Relaxed surfaces of Hf2O (P-31m)

Miller indices refer to the conventional cell with roughly a = 5.5 Å, c = 5.1 Å. A slab's termination, or an adsorbate's site, needn't be the most stable one. Unless it was free, the lattice is the bulk crystal's, which may come from another functional.

A (0001) slab (18 Hf and 9 O atoms), relaxed in PBEsol:
27
Lattice="5.5265 0 0 -2.7632 4.7861 0 0 0 30.2825" pbc="T T F"
O 2.763 1.595 7.802
Hf 3.674 0.061 8.819
Hf 0.979 1.574 8.819
Hf 3.636 3.151 8.819
O 0 0 10.101
Hf 1.845 0.005 11.287
Hf 4.6 1.595 11.287
Hf 1.845 3.186 11.287
O 2.763 1.595 12.583
O 0 3.191 12.59
Hf 0.921 1.597 13.895
Hf -1.841 3.189 13.895
Hf 0.919 4.785 13.895
O 0 0 15.141
Hf 1.844 0.001 16.387
Hf 4.604 1.597 16.387
Hf 1.842 3.189 16.387
O 2.763 1.595 17.693
O 0 3.191 17.699
Hf 0.918 1.6 18.996
Hf -1.836 3.191 18.996
Hf 0.919 4.781 18.996
O 0 0 20.182
Hf -0.873 1.635 21.464
Hf 1.784 3.212 21.464
Hf -0.911 4.725 21.464
O 0 3.191 22.48

A (0001) slab (18 Hf and 9 O atoms), relaxed in PBEsol with the first 9 atoms held:
27
Lattice="5.5265 0 0 -2.7632 4.7861 0 0 0 28.9812" pbc="T T F"
Hf 3.682 0 12.594
Hf 0.922 1.597 12.594
Hf -1.841 3.189 12.594
O 0 0 13.84
Hf 1.845 0 15.086
Hf -0.922 1.597 15.086
Hf 1.841 3.189 15.086
O 2.763 1.595 16.387
O 0 3.191 16.387
Hf 3.684 0 7.531
Hf 0.921 1.596 7.531
Hf -1.842 3.19 7.531
O 0 0 8.795
Hf 1.844 0 9.977
Hf -0.922 1.597 9.977
Hf 1.841 3.189 9.977
O 2.763 1.595 11.282
O 0 3.191 11.282
Hf 3.685 0 17.689
Hf 0.921 1.594 17.689
Hf -1.843 3.192 17.689
O 0 0 18.886
Hf 1.892 0 20.188
Hf -0.946 1.639 20.188
Hf 1.817 3.147 20.188
O 2.763 1.595 21.147
O 0 3.191 21.147

A (11-21) slab (60 Hf and 30 O atoms), relaxed in PBEsol:
90
Lattice="7.5161 0 0 -2.8417 14.7612 0 0 0 27.1446" pbc="T T F"
O -2.831 14.751 7.75
O 2.289 6.357 8.522
O -1.103 11.315 8.488
Hf -1.375 13.545 8.512
O 0.885 13.723 8.531
Hf 5.571 3.701 8.597
O 0.274 3.92 8.564
Hf 2.128 8.58 8.596
Hf 3.502 1.162 8.656
Hf 0.091 6.14 8.691
Hf 4.218 11.071 8.656
Hf 0.462 1.676 8.875
Hf 3.127 13.978 8.875
Hf 2.504 4.162 9.026
Hf 4.514 6.511 8.968
Hf -0.847 9.086 8.963
Hf 1.064 11.515 9.007
O 4.019 2.88 9.924
O 2.617 10.263 9.917
Hf 5.584 1.594 10.911
Hf 0.717 13.883 10.946
Hf 0.105 4.061 10.958
Hf 2.153 6.506 10.964
Hf 4.154 8.984 10.965
Hf -1.298 11.406 10.954
O 0.291 1.822 11.12
O 2.941 14.122 11.116
O 4.404 6.766 11.165
O -1.132 9.159 11.16
Hf 2.522 2.042 11.335
Hf 4.585 4.503 11.346
Hf 1.117 9.417 11.341
Hf 3.137 11.898 11.33
Hf -2.331 14.332 11.316
Hf -0.894 6.952 11.391
O -0.813 13.077 12.336
O 0.624 5.699 12.383
Hf 0.087 1.997 13.363
Hf 2.144 4.443 13.384
Hf 4.169 6.908 13.399
Hf -1.312 9.366 13.398
Hf 0.707 11.823 13.379
Hf 2.726 14.288 13.363
O 2.322 2.201 13.571
O 4.385 4.675 13.573
O 0.927 9.588 13.573
O 2.937 12.049 13.572
Hf -2.34 12.272 13.747
Hf -0.305 14.729 13.746
Hf 4.562 2.433 13.761
Hf -0.897 4.879 13.781
Hf 1.138 7.349 13.782
Hf 3.157 9.814 13.766
O 6.082 1.177 14.761
O 4.678 8.56 14.808
Hf 2.121 2.373 15.799
Hf 4.185 4.834 15.81
Hf -1.321 7.305 15.828
Hf 0.728 9.74 15.814
Hf 2.747 12.221 15.803
Hf -2.758 14.685 15.754
O 2.303 0.111 15.979
O 6.415 5.054 16.025
O 0.924 7.515 16.028
O 4.996 12.478 15.985
Hf 4.553 0.37 16.18
Hf 6.601 2.815 16.187
Hf 1.122 5.282 16.234
Hf 3.148 7.755 16.198
Hf 5.163 10.232 16.19
Hf -0.29 12.653 16.18
O 2.687 3.996 17.22
O 1.247 11.374 17.228
Hf 4.202 2.714 18.119
Hf 2.8 10.122 18.138
Hf 2.193 0.365 18.177
Hf 4.711 12.551 18.182
Hf 6.244 5.2 18.269
Hf 0.737 7.66 18.27
Hf 6.615 0.737 18.454
Hf 1.135 3.175 18.547
Hf 3.204 5.714 18.488
Hf -0.354 10.566 18.489
Hf 1.737 13.058 18.548
O 4.418 0.519 18.623
O 6.432 2.956 18.581
O 2.979 7.914 18.614
Hf 5.24 8.092 18.633
O 4.968 10.322 18.656
O -0.821 6.886 19.395

A (11-22) slab (72 Hf and 36 O atoms), relaxed in PBEsol:
108
Lattice="9.5721 0 0 0 15.0323 0 0 0 26.2369" pbc="T T F"
O 1.643 6.842 7.621
O 1.629 14.344 7.639
O 9.57 3.546 7.705
Hf 0.049 5.583 7.886
Hf 6.419 5.635 8.012
Hf 3.217 5.675 7.995
Hf 6.436 13.091 7.976
Hf 0.002 13.174 7.979
Hf 3.214 13.173 7.968
Hf 8.003 3.226 9.037
Hf 1.576 3.256 9.041
Hf 1.66 10.821 9.117
Hf 7.917 10.785 9.099
Hf 4.803 3.277 9.208
O 3.24 9.208 9.235
Hf 4.801 10.788 9.2
O 3.236 1.701 9.289
O 6.348 1.7 9.309
O 6.345 9.191 9.251
O 4.805 5.408 9.483
O 4.803 12.922 9.46
Hf 1.564 7.698 9.618
Hf 4.781 0.146 9.699
Hf 7.902 0.134 9.738
Hf 1.59 0.154 9.657
Hf 4.769 7.673 9.706
Hf 7.903 7.669 9.722
Hf 3.169 5.323 10.941
Hf 9.567 5.349 10.884
Hf 3.176 12.852 10.938
Hf 9.566 12.878 10.931
Hf 6.39 5.31 10.962
Hf 6.384 12.836 10.955
O 1.585 3.765 11.228
O 7.984 3.756 11.24
O 0.008 7.533 11.229
O 1.564 11.293 11.244
O 8.005 11.287 11.247
O 0.008 0.021 11.251
Hf 0 2.196 11.525
Hf 3.182 2.194 11.565
Hf 6.393 2.197 11.592
Hf 3.186 9.714 11.555
Hf 6.389 9.717 11.58
Hf 9.568 9.705 11.563
Hf 4.792 7.346 12.81
Hf 1.586 7.367 12.775
Hf 7.999 7.356 12.788
Hf 1.593 14.891 12.78
Hf 4.788 14.866 12.804
Hf 7.987 14.885 12.785
O 4.784 2.037 13.125
O 3.162 5.793 13.112
O 6.411 5.787 13.125
O 4.788 9.542 13.112
O 3.166 13.306 13.113
O 6.406 13.306 13.124
Hf 1.573 4.223 13.449
Hf 4.78 4.234 13.427
Hf 4.784 11.745 13.433
Hf 7.986 4.213 13.462
Hf 1.585 11.727 13.452
Hf 7.979 11.721 13.457
Hf 3.18 9.383 14.645
Hf 0.004 1.875 14.674
Hf 3.183 1.863 14.657
Hf 6.386 1.866 14.682
Hf 0 9.384 14.711
Hf 6.39 9.385 14.672
O 1.567 0.293 14.99
O 8.008 0.287 14.993
O 9.564 4.047 15.007
O 1.588 7.824 14.997
O 7.987 7.815 15.009
O 9.564 11.559 14.986
Hf 3.182 6.27 15.275
Hf 6.404 6.256 15.296
Hf 0.006 13.734 15.305
Hf 3.188 13.776 15.282
Hf 6.396 13.76 15.299
Hf 0.005 6.231 15.353
Hf 1.669 3.911 16.515
Hf 4.803 3.907 16.531
Hf 1.67 11.445 16.499
Hf 4.791 11.433 16.538
Hf 8.008 3.882 16.619
Hf 7.982 11.426 16.58
O 4.767 6.172 16.754
O 4.769 13.69 16.777
O 3.224 9.88 16.928
O 6.336 9.878 16.948
Hf 4.771 0.792 17.037
O 3.227 2.389 16.986
O 6.332 2.372 17.002
Hf 4.77 8.302 17.029
Hf 1.655 0.795 17.138
Hf 7.912 0.759 17.12
Hf 7.997 8.324 17.195
Hf 1.569 8.353 17.2
Hf 3.153 5.944 18.225
Hf 6.355 5.905 18.242
Hf 6.358 13.439 18.269
Hf 9.57 13.438 18.258
Hf 3.136 13.521 18.26
Hf 9.523 5.997 18.351
O 0.002 8.034 18.532
O 7.929 4.737 18.616
O 7.943 12.268 18.598

A (11-20) slab (48 Hf and 24 O atoms), relaxed in PBEsol:
72
Lattice="9.5721 0 0 0 10.1883 0 0 0 26.053" pbc="T T F"
O 1.607 2.326 7.681
O 4.784 5.327 7.657
O 7.954 7.426 7.68
Hf 6.352 6.396 8.419
Hf 3.138 1.282 8.461
Hf 6.435 1.257 8.502
Hf 0 1.353 8.53
Hf 3.225 6.356 8.513
Hf 9.543 6.444 8.511
Hf 1.538 3.832 9.228
Hf 4.805 3.893 9.225
Hf 8.017 8.936 9.187
Hf 1.598 8.952 9.431
Hf 7.95 3.849 9.456
Hf 4.8 8.982 9.467
O 9.544 0 10.249
O 3.219 2.542 10.206
O 6.416 7.643 10.231
O 6.325 2.534 10.268
O 0.024 5.107 10.253
O 3.189 7.641 10.287
Hf 1.596 1.248 11.209
Hf 7.952 1.23 11.209
Hf 4.785 1.258 11.217
Hf 1.604 6.34 11.201
Hf 4.788 6.344 11.201
Hf 7.967 6.345 11.205
Hf 0.002 3.84 12.095
Hf 3.186 3.845 12.05
Hf 6.363 3.816 12.113
Hf 3.197 8.936 12.13
Hf 9.566 8.934 12.093
Hf 6.389 8.953 12.101
O 4.787 0.016 13.037
O 7.977 2.535 13.038
O 1.595 2.559 13.015
O 4.785 5.079 13.016
O 1.594 7.631 13.036
O 7.978 7.652 13.017
Hf 3.209 1.278 13.94
Hf 6.375 6.347 13.923
Hf 6.386 1.249 14.003
Hf 9.57 1.254 13.958
Hf 0.006 6.348 13.96
Hf 3.183 6.329 13.952
Hf 4.787 3.836 14.836
Hf 7.976 3.846 14.844
Hf 1.62 3.864 14.844
Hf 1.605 8.937 14.848
Hf 4.784 8.938 14.852
Hf 7.969 8.943 14.852
O 3.247 2.56 15.785
O 6.353 2.552 15.847
O 0.028 5.094 15.804
O 3.156 7.64 15.822
O 6.383 7.642 15.766
O 9.548 10.176 15.8
Hf 1.623 1.245 16.597
Hf 4.772 6.3 16.586
Hf 7.974 6.33 16.622
Hf 4.767 1.201 16.828
Hf 8.034 1.262 16.825
Hf 1.555 6.347 16.866
Hf 0 3.741 17.523
Hf 0.03 8.839 17.542
Hf 6.347 8.927 17.54
Hf 3.137 3.837 17.551
Hf 6.434 3.812 17.592
Hf 3.22 8.887 17.634
O 7.965 2.768 18.372
O 1.618 7.856 18.373
O 4.788 9.956 18.396
